Relaxed structures: NaIrS2

One point defect at a time was put into NaIrS2: Na vacancy; Na-on-Ir antisite. The perfect cell has 28 atoms. Its lattice was held, and the atoms relaxed.

NaIrS2 (R-3m), relaxed in GAM (VASP):
{"group": "R-3m", "cell": {"a": 3.658, "c": 18.815}, "sites": [["Ir", "3b", 0, 0, 0.5], ["Na", "3a", 0, 0, 0], ["S", "6c", 0, 0, 0.2278]]}

A neutral Na vacancy in NaIrS2 (R-3m), 28-atom cell, relaxed in r2SCAN (our DFT code):
{"group": "R-3", "cell": {"a": 9.644, "c": 18.514}, "sites": [["Ir", "3b", 0, 0, 0.5], ["Ir", "18f", 0.0467, 0.238, 0.1661], ["Na", "18f", 0.0548, 0.2479, 0.6666], ["S", "6c", 0, 0, 0.2287], ["S", "18f", 0.0484, 0.2386, 0.8956], ["S", "18f", 0.0486, 0.2382, 0.4373]]}

A neutral Na vacancy in NaIrS2 (R-3m), 28-atom cell, relaxed in PBEsol (our DFT code):
{"group": "R-3", "cell": {"a": 9.632, "c": 18.34}, "sites": [["Ir", "3b", 0, 0, 0.5], ["Ir", "18f", 0.0468, 0.8087, 0.166], ["Na", "18f", 0.055, 0.8072, 0.6667], ["S", "6c", 0, 0, 0.2272], ["S", "18f", 0.0483, 0.8096, 0.8946], ["S", "18f", 0.0489, 0.8105, 0.4387]]}

A neutral Na vacancy in NaIrS2 (R-3m), 28-atom cell, relaxed in GAM (VASP):
{"group": "R-3", "cell": {"a": 9.678, "c": 18.815}, "sites": [["Ir", "3b", 0, 0, 0.5], ["Ir", "18f", 0.0464, 0.2378, 0.1661], ["Na", "18f", 0.0571, 0.2511, 0.6665], ["S", "6c", 0, 0, 0.2272], ["S", "18f", 0.0484, 0.2379, 0.4388], ["S", "18f", 0.049, 0.2392, 0.8936]]}

A neutral Na-on-Ir antisite in NaIrS2 (R-3m), 28-atom cell, relaxed in r2SCAN (our DFT code):
{"group": "R-3", "cell": {"a": 9.644, "c": 18.514}, "sites": [["Ir", "18f", 0.0479, 0.238, 0.1671], ["Na", "3a", 0, 0, 0], ["Na", "3b", 0, 0, 0.5], ["Na", "18f", 0.0556, 0.2339, 0.6613], ["S", "6c", 0, 0, 0.2282], ["S", "18f", 0.0475, 0.2373, 0.8961], ["S", "18f", 0.0535, 0.2662, 0.4293]]}

A neutral Na-on-Ir antisite in NaIrS2 (R-3m), 28-atom cell, relaxed in PBEsol (our DFT code):
{"group": "R-3", "cell": {"a": 9.632, "c": 18.34}, "sites": [["Ir", "18f", 0.0478, 0.8102, 0.6672], ["Na", "3a", 0, 0, 0], ["Na", "3b", 0, 0, 0.5], ["Na", "18f", 0.0559, 0.8221, 0.1608], ["S", "6c", 0, 0, 0.2726], ["S", "18f", 0.0479, 0.8106, 0.3948], ["S", "18f", 0.0536, 0.7858, 0.9298]]}

A neutral Na-on-Ir antisite in NaIrS2 (R-3m), 28-atom cell, relaxed in GAM (VASP):
{"group": "R-3", "cell": {"a": 9.678, "c": 18.815}, "sites": [["Ir", "18f", 0.048, 0.2377, 0.1671], ["Na", "3a", 0, 0, 0], ["Na", "3b", 0, 0, 0.5], ["Na", "18f", 0.0547, 0.234, 0.6612], ["S", "6c", 0, 0, 0.2265], ["S", "18f", 0.0469, 0.2369, 0.8945], ["S", "18f", 0.0536, 0.268, 0.4307]]}
